Relaxed structures from a DFT study of the aqueous equilibrium [In(OH)3(H2O)3] ⇌ [In(OH)4(H2O)]⁻ + H2O + H⁺

They can include metastable forms and fragments. Learned potentials proposed many of the starting structures.

A dissolved species (7 H, 1 In and 5 O atoms, singlet), relaxed in B3LYP-D4 in a continuum of water:
13
pbc="F F F"
In 0.064 0.052 0.006
O 0.136 -2.012 -0.049
O 1.85 0.284 1.494
O -1.684 -0.119 -1.549
O 1.183 1.181 -1.311
O -1.079 1 1.44
H -2.088 0.736 -1.773
H 1.733 -0.203 2.327
H 0.804 1.103 -2.199
H -2.006 0.999 1.158
H 0.81 -2.32 0.576
H 2.698 -0.023 1.134
H -2.421 -0.679 -1.254

A dissolved species (9 H, 1 In and 6 O atoms, singlet), relaxed in B3LYP-D4 in a continuum of water:
16
pbc="F F F"
In -0.037 0.407 0.013
O 0.652 -1.895 -0.029
O -0.576 2.441 0.108
O -1.867 -0.35 1.306
O -1.025 -0.248 -1.703
O 1.898 0.747 -1.294
O 1.163 0.352 1.713
H -1.554 0.485 -2.051
H -2.421 -0.994 0.835
H -1.165 2.657 -0.63
H -0.026 -2.483 -0.4
H 1.869 0.258 -2.133
H 1.138 1.225 2.132
H 0.837 -2.246 0.857
H 2.707 0.442 -0.849
H -1.594 -0.797 2.125

A dissolved species (5 H, 1 In and 4 O atoms, singlet), relaxed in B3LYP-D4 in a continuum of water:
10
pbc="F F F"
In 0.403 0.429 -0.032
O -0.79 -1.397 -0.667
O 0.677 0.016 1.955
O 2.047 0.221 -1.226
O -0.823 1.917 -0.716
H -0.121 0.268 2.446
H -1.685 -1.186 -0.987
H -1.498 2.107 -0.046
H 2.704 -0.332 -0.776
H -0.914 -2.044 0.049

A dissolved species (7 H, 1 In and 5 O atoms, singlet), relaxed in B3LYP-D4 in a continuum of water:
13
pbc="F F F"
In -0.104 0.06 0.08
O -0.411 0.663 2.323
O -2.139 -0.257 0.052
O 0.038 -0.754 -2.132
O 0.56 1.914 -0.536
O 1.23 -1.334 0.814
H 1.583 -1.851 0.074
H -0.965 1.454 2.433
H 1.499 2.007 -0.316
H -2.431 -0.385 -0.863
H 0.935 -0.698 -2.503
H -0.213 -1.69 -2.213
H 0.419 0.869 2.785

A dissolved species (9 H, 1 In and 6 O atoms, singlet), relaxed in B3LYP-D4 in a continuum of water:
16
pbc="F F F"
In -0.724 -0.195 -0.004
O -1.121 -2.248 0.12
O -2.071 0.624 1.376
O -1.563 0.335 -1.851
O 1.315 -0.785 -1.077
O 0.402 1.889 -0.065
O 0.794 -0.421 1.794
H -0.776 -2.594 0.956
H -1.976 1.588 1.391
H -1.221 -0.254 -2.54
H 1.263 -1.692 -1.42
H 1.504 -0.23 -1.852
H 1.341 1.834 0.177
H 0.391 2.27 -0.959
H 1.725 -0.422 1.516
H 0.718 0.302 2.439

A dissolved species (9 H, 1 In and 6 O atoms, singlet), relaxed in B3LYP-D4 in a continuum of water:
16
pbc="F F F"
In -0.344 0.722 0.121
O 0.621 1.989 1.481
O -0.521 1.933 -1.579
O -2.309 0.633 0.842
O 1.772 0.079 -0.727
O 0.217 -1.039 1.6
O -0.915 -1.159 -1.208
H 1.484 2.246 1.123
H -1.015 1.461 -2.265
H -2.315 0.199 1.707
H 1.785 0.048 -1.698
H 2.059 -0.804 -0.439
H 1.097 -0.928 1.996
H 0.233 -1.915 1.18
H -0.197 -1.806 -1.315
H -1.653 -1.658 -0.819

A dissolved species with 12 outer waters (33 H, 1 In and 18 O atoms, singlet), relaxed in B3LYP-D4 in a continuum of water:
52
pbc="F F F"
In -0.502 0.662 0.264
O 0.033 -1.582 -0.035
O -0.988 2.734 0.536
O -2.357 0.02 1.445
O -1.462 0.338 -1.598
O 1.372 1.299 -0.84
O 0.614 0.521 2.075
H -2.079 1.058 -1.844
H -2.986 -0.623 1.019
H -1.882 2.813 0.903
H -0.729 -2.016 -0.488
H 1.28 1.011 -1.783
H 0.785 1.435 2.374
H 0.219 -2.102 0.799
H 2.236 0.915 -0.51
H -2.057 -0.4 2.287
O 2.71 -1.01 2.24
H 3.176 -0.836 3.072
H 1.925 -0.368 2.222
O -2.158 -2.142 -1.571
H -1.971 -1.156 -1.723
H -2.141 -2.575 -2.437
O 0.804 3.418 2.393
H 0.089 3.256 1.711
H 0.344 3.796 3.157
O 4.341 -1.573 -1.9
H 3.408 -1.874 -2.027
H 4.806 -2.339 -1.53
O -4.078 -1.703 0.268
H -3.48 -2.014 -0.457
H -4.239 -2.483 0.819
O -0.931 -0.983 3.552
H -0.285 -0.333 3.129
H -1.008 -0.734 4.485
O 3.698 0.308 0.024
H 3.992 -0.363 -0.637
H 3.457 -0.21 0.828
O -3.116 2.502 -2.495
H -3.17 2.443 -3.46
H -2.39 3.151 -2.317
O 0.648 -2.88 2.232
H 1.497 -2.39 2.324
H 0.045 -2.4 2.841
O 0.631 0.263 -3.271
H 1.005 -0.625 -3.087
H -0.223 0.272 -2.753
O -1.003 4.059 -1.74
H -1.193 4.989 -1.545
H -0.97 3.599 -0.843
O 1.687 -2.14 -2.207
H 1.421 -3.016 -2.523
H 1.175 -1.992 -1.377

A dissolved species with 12 outer waters (33 H, 1 In and 18 O atoms, singlet), relaxed in B3LYP-D4 in a continuum of water:
52
pbc="F F F"
In 0.243 0.173 0.015
O 0.644 -2.068 0.236
O -0.117 2.286 0.02
O -1.684 -0.112 1.21
O -0.817 -0.352 -1.752
O 2.156 0.323 -1.242
O 1.462 0.302 1.771
H -0.912 0.422 -2.34
H -2.326 -0.64 0.683
H -1.036 2.43 -0.279
H -0.075 -2.673 -0.096
H 2.332 -0.48 -1.808
H 1.194 1.101 2.26
H 0.799 -2.289 1.183
H 2.929 0.409 -0.626
H -1.602 -0.534 2.112
O -2.985 -1.452 -0.78
H -2.25 -0.976 -1.282
H -3.816 -1.243 -1.23
O 1.265 2.913 -2.165
H 0.76 2.801 -1.306
H 1.811 2.105 -2.165
O 0.182 2.828 2.567
H 0.623 3.682 2.679
H 0.029 2.709 1.575
O -1.258 -3.647 -0.876
H -0.884 -3.44 -1.762
H -2.025 -3.035 -0.81
O -0.912 1.465 4.66
H -0.564 1.994 3.899
H -1.735 1.906 4.918
O -2.766 2.516 -1.228
H -3.142 1.648 -1.016
H -2.253 2.366 -2.054
O 1.119 -1.985 2.947
H 1.345 -1.057 2.611
H 1.89 -2.303 3.438
O -0.042 -2.454 -3.079
H -0.421 -2.442 -3.97
H -0.356 -1.602 -2.626
O -1.382 -1.073 3.685
H -1.213 -0.192 4.099
H -0.494 -1.486 3.592
O -1.034 2.045 -3.342
H -1.122 2.207 -4.293
H -0.159 2.425 -3.068
O 3.893 0.626 0.816
H 4.426 -0.154 1.03
H 3.018 0.494 1.297
O 2.582 -1.817 -2.814
H 3.02 -2.53 -2.326
H 1.657 -2.14 -2.971

A dissolved species with 12 outer waters (31 H, 1 In and 17 O atoms, singlet), relaxed in B3LYP-D4 in a continuum of water:
49
pbc="F F F"
In -0.288 0.224 -0.77
O -0.284 -1.832 -0.392
O 1.592 0.587 0.425
O -2.211 -0.191 -2.014
O 0.663 1.021 -2.424
O -1.392 1.383 0.565
H -2.971 -0.236 -1.368
H 1.495 0.168 1.332
H -0.007 1.255 -3.095
H -2.334 1.322 0.338
H 0.533 -2.126 0.064
H 2.356 0.11 -0.001
H -2.096 -1.116 -2.357
O 2.089 -2.603 1.068
H 1.899 -1.957 1.778
H 2.68 -2.116 0.455
O -0.647 3.791 1.41
H -0.962 2.909 1.056
H -0.8 4.422 0.69
O 2.263 1.781 4.046
H 2.21 2.324 3.217
H 3.2 1.787 4.293
O -1.708 1.633 -4.052
H -2.056 0.987 -3.398
H -1.775 1.182 -4.907
O -4.005 -0.368 -0.04
H -3.531 -1.088 0.449
H -4.884 -0.724 -0.243
O -2.372 -2.181 1.191
H -1.566 -2.138 0.59
H -2.579 -3.119 1.313
O -1.447 -2.734 -2.604
H -2.085 -3.431 -2.392
H -0.933 -2.578 -1.762
O -1.389 -0.134 2.829
H -1.394 0.487 2.052
H -1.776 -0.952 2.449
O 2.008 3.091 1.65
H 1.082 3.433 1.592
H 1.978 2.276 1.104
O 1.3 -0.504 2.836
H 0.314 -0.412 2.919
H 1.683 0.23 3.374
O 3.474 -0.935 -0.745
H 4.407 -0.676 -0.742
H 3.18 -0.921 -1.698
O 2.397 -0.809 -3.203
H 1.726 -0.09 -2.985
H 2.966 -0.433 -3.891

A dissolved species with 12 outer waters (31 H, 1 In and 17 O atoms, singlet), relaxed in B3LYP-D4 in a continuum of water:
49
pbc="F F F"
In -0.023 -1.204 0.563
O 0.092 -3.27 0.425
O 1.729 -1.131 2.038
O -1.661 -1.226 -1.021
O 1.109 0.016 -0.671
O -1.22 -0.26 1.985
H -1.96 -0.299 -1.206
H 1.425 -0.635 2.841
H 0.645 0.258 -1.496
H -2.098 -0.688 2.087
H 0.774 -3.598 1.03
H 2.556 -0.675 1.722
H -2.464 -1.742 -0.745
O -2.068 -4.773 0.51
H -1.218 -4.234 0.476
H -1.965 -5.46 -0.166
O -2.162 1.413 -1.453
H -1.932 1.796 -0.556
H -3.026 1.776 -1.698
O -1.432 2.23 0.977
H -1.428 1.326 1.399
H -0.468 2.426 0.874
O -3.698 -2.755 -0.117
H -4.45 -3.009 -0.672
H -3.185 -3.592 0.07
O 0.386 0.142 4.038
H -0.33 0.046 3.342
H 0.56 1.093 4.099
O -3.766 -1.439 2.291
H -3.866 -1.902 1.426
H -4.452 -0.755 2.29
O 2.538 2.278 -3.064
H 2.764 2.557 -3.964
H 1.628 1.902 -3.124
O 0.009 1.146 -3.084
H -0.243 0.522 -3.78
H -0.822 1.341 -2.585
O 3.617 0.109 -1.457
H 2.665 -0.026 -1.175
H 3.55 0.898 -2.03
O 2.456 4.182 -1.099
H 1.843 4.882 -1.367
H 2.493 3.565 -1.871
O 4.015 0.107 1.249
H 4.009 0.181 0.262
H 4.796 -0.425 1.46
O 1.302 2.361 0.69
H 1.284 1.514 0.17
H 1.691 3.03 0.084

A dissolved species (4 H, 1 In and 4 O atoms, charge -1, singlet), relaxed in B3LYP-D4 in a continuum of water:
9
pbc="F F F"
In 0 0 0.004
O -1.026 1.481 -1.037
O -0.312 0.082 2.061
O 2.071 0.157 -0.101
O -0.755 -1.716 -0.899
H -0.794 2.349 -0.673
H -1.255 -0.038 2.246
H 2.344 0.175 -1.03
H -0.272 -2.49 -0.571

A dissolved species (4 H, 1 In and 4 O atoms, charge -1, singlet), relaxed in B3LYP-D4 in a continuum of water:
9
pbc="F F F"
In -0.099 0.072 0.109
O -1.845 1.2 0.138
O 1.222 1.352 1.081
O -0.448 -1.717 1.115
O 0.556 -0.469 -1.794
H 2.096 0.936 1.133
H -2.554 0.713 -0.308
H 0.143 -2.398 0.761
H 0.929 0.311 -2.235

A dissolved species (4 H, 1 In and 4 O atoms, charge -1, singlet), relaxed in B3LYP-D4 in a continuum of water:
9
pbc="F F F"
In -0.171 -0.013 -0.162
O 0.032 0.169 -2.222
O -2.208 -0.371 0.037
O 0.292 1.732 0.88
O 1.02 -1.599 0.478
H -2.42 -0.52 0.97
H 0.965 0.317 -2.438
H 1.247 1.753 1.046
H 1.243 -1.468 1.412

A dissolved species (4 H, 1 In and 4 O atoms, charge -1, singlet), relaxed in B3LYP-D4 in a continuum of water:
9
pbc="F F F"
In 0.145 0.185 -0.04
O -1.858 0.143 -0.614
O 0.607 1.693 1.314
O 1.29 0.748 -1.679
O 0.697 -1.645 0.791
H -2.353 -0.399 0.02
H 0.157 1.522 2.155
H 1.2 0.088 -2.382
H 0.116 -2.335 0.437

A dissolved species (4 H, 1 In and 4 O atoms, charge -1, singlet), relaxed in B3LYP-D4 in a continuum of water:
9
pbc="F F F"
In -0.169 0.154 -0.037
O 1.852 0.655 0.069
O -0.923 0.888 -1.829
O -0.424 -1.898 0.224
O -1.377 1.134 1.34
H 0.34 -2.36 -0.154
H 2.282 0.079 0.72
H -1.152 0.841 2.236
H -0.428 0.507 -2.57

A dissolved species with 12 outer waters (28 H, 1 In and 16 O atoms, charge -1, singlet), relaxed in B3LYP-D4 in a continuum of water:
45
pbc="F F F"
In 0.291 -0.119 -1.102
O -1.72 -0.489 -1.49
O 0.496 1.768 -0.266
O 1.315 -0.289 -2.89
O 1.072 -1.547 0.218
H -2.212 -0.424 -0.65
H 0.848 1.647 0.641
H 1.174 -1.209 -3.202
H 0.563 -1.5 1.053
O 0.269 1.401 -4.675
H 0.974 1.59 -5.311
H 0.676 0.757 -4.026
O 1.452 -3.892 -0.966
H 0.809 -4.534 -0.629
H 1.264 -3.045 -0.464
O -0.539 -0.943 2.481
H -1.397 -0.639 2.09
H -0.766 -1.42 3.292
O -2.715 0.045 1.181
H -3.606 0.026 1.56
H -2.485 1.007 1.065
O -1.843 2.558 0.732
H -0.989 2.285 0.276
H -1.535 2.928 1.592
O 1.066 1.322 2.507
H 1.998 1.066 2.707
H 0.537 0.493 2.57
O -0.609 3.386 3.1
H -1.079 3.186 3.924
H 0.058 2.662 3.001
O 0.682 -3.026 -3.504
H 0.977 -3.387 -2.636
H -0.292 -2.909 -3.391
O -2.032 -2.589 -3.05
H -1.965 -1.815 -2.41
H -2.386 -3.322 -2.525
O -3.286 4.285 -0.839
H -2.77 3.684 -0.247
H -3.893 4.752 -0.246
O 3.636 -1.056 0.669
H 2.665 -1.26 0.509
H 4.065 -1.918 0.769
O 3.683 0.556 2.852
H 3.722 -0.082 2.091
H 3.826 0.015 3.643

A dissolved species with 12 outer waters (28 H, 1 In and 16 O atoms, charge -1, singlet), relaxed in B3LYP-D4 in a continuum of water:
45
pbc="F F F"
In -0.262 0.825 0.144
O -1.725 0.292 -1.252
O -0.813 2.703 0.823
O 1.648 0.908 -0.673
O -0.143 -0.658 1.603
H -1.394 -0.514 -1.697
H -0.19 2.933 1.546
H 1.565 0.84 -1.644
H -1.045 -0.955 1.86
O 0.609 -2.733 0.064
H 0.387 -2.418 -0.84
H 0.348 -1.974 0.661
O -1.692 -4.068 0.81
H -2.188 -4.293 0.009
H -0.848 -3.666 0.484
O -2.709 -1.769 2.077
H -2.433 -2.602 1.632
H -3.205 -1.267 1.388
O -0.116 -1.77 -2.473
H -0.365 -2.386 -3.177
H 0.355 -1.026 -2.92
O -1.123 2.153 -3.135
H -1.457 1.486 -2.478
H -0.884 2.928 -2.573
O 3.899 -0.545 2.522
H 4.164 -1.355 2.984
H 3.619 -0.844 1.615
O 3.075 -1.218 0.027
H 2.561 -0.4 -0.249
H 2.381 -1.906 0.074
O 1.026 0.53 -3.458
H 1.511 0.651 -4.288
H 0.286 1.195 -3.464
O -3.936 -0.237 0.123
H -4.553 -0.713 -0.451
H -3.132 -0.05 -0.447
O 1.121 3.075 2.898
H 1.933 3.391 2.475
H 1.297 2.118 3.103
O 1.459 0.434 3.46
H 0.828 -0.003 2.825
H 2.345 0.102 3.184
O -0.473 4.201 -1.351
H -1.13 4.912 -1.33
H -0.605 3.695 -0.493

A dissolved species with 12 outer waters (30 H, 1 In and 17 O atoms, charge -1, singlet), relaxed in B3LYP-D4 in a continuum of water:
48
pbc="F F F"
In -0.173 -0.077 0.307
O 0.008 -2.157 0.648
O 1.242 0.584 1.773
O 0.829 0.834 -1.276
O -1.818 0.865 1.21
O -1.696 -0.809 -1.383
H 0.47 -2.314 1.485
H 0.732 0.895 2.543
H 0.605 0.405 -2.115
H -2.566 0.234 1.286
H -2.13 -1.615 -1.026
H -1.128 -1.119 -2.134
O -4.939 0.606 -0.98
H -4.235 1.301 -0.923
H -4.768 0.147 -1.816
O 4.311 1.232 -0.919
H 5.232 1.464 -0.73
H 3.775 1.744 -0.254
O -2.458 -2.958 0.218
H -1.5 -2.799 0.471
H -2.539 -3.894 -0.014
O 2.956 -1.36 2.224
H 3.631 -1.031 2.835
H 2.299 -0.603 2.119
O 3.869 -1.467 -0.39
H 3.592 -1.452 0.558
H 4.02 -0.519 -0.613
O 1.659 -2.787 -1.406
H 1.047 -2.635 -0.637
H 2.474 -2.292 -1.146
O 0.863 3.458 -1.057
H 0.808 2.47 -1.238
H 1.264 3.84 -1.851
O 0.171 -1.477 -3.233
H 0.775 -1.997 -2.635
H -0.019 -2.054 -3.987
O -4.07 -0.908 1.212
H -4.423 -0.453 0.413
H -3.6 -1.699 0.871
O 2.75 2.583 0.858
H 2.148 3.039 0.231
H 2.184 1.844 1.232
O -0.888 1.532 3.622
H -1.309 1.324 2.738
H -0.883 2.499 3.677
O -2.911 2.425 -0.639
H -2.461 1.901 0.091
H -3.202 3.249 -0.222

A dissolved species with 12 outer waters (30 H, 1 In and 17 O atoms, charge -1, singlet), relaxed in B3LYP-D4 in a continuum of water:
48
pbc="F F F"
In -0.359 -0.687 0.363
O 0.315 -2.563 1.028
O 1.058 0.607 1.304
O 0.135 -0.16 -1.599
O -1.936 0.218 1.416
O -2.078 -1.985 -0.662
H 0.991 -2.502 1.736
H 0.687 0.852 2.172
H 0.035 -0.941 -2.171
H -2.747 -0.31 1.365
H -1.661 -2.356 -1.479
H -2.21 -2.758 -0.064
O 2.368 -2.484 3.012
H 2.875 -1.76 2.564
H 2.919 -3.275 2.914
O 1.22 -3.956 -1.028
H 0.903 -3.453 -0.216
H 1.057 -4.89 -0.83
O 1.878 2.788 0.029
H 1.57 1.977 0.53
H 1.885 2.496 -0.912
O 3.454 -0.407 1.632
H 3.976 0.231 2.141
H 2.548 0.023 1.511
O 1.548 1.889 -2.592
H 1.044 1.095 -2.261
H 0.853 2.541 -2.815
O -0.616 3.733 -2.802
H -0.78 4.499 -3.371
H -0.557 4.08 -1.877
O -0.741 1.033 3.673
H -1.289 0.724 2.901
H -0.964 1.971 3.772
O -2.53 2.854 0.993
H -2.279 1.903 1.105
H -1.74 3.299 0.622
O -0.342 4.263 -0.142
H -0.191 5.152 0.215
H 0.517 3.765 -0.012
O -2.039 1.304 -2.46
H -1.648 2.182 -2.644
H -1.271 0.767 -2.142
O -1.926 -3.942 1.289
H -1.019 -3.515 1.298
H -1.781 -4.845 0.969
O -0.513 -2.794 -2.748
H -0.752 -3.338 -3.513
H 0.135 -3.326 -2.215
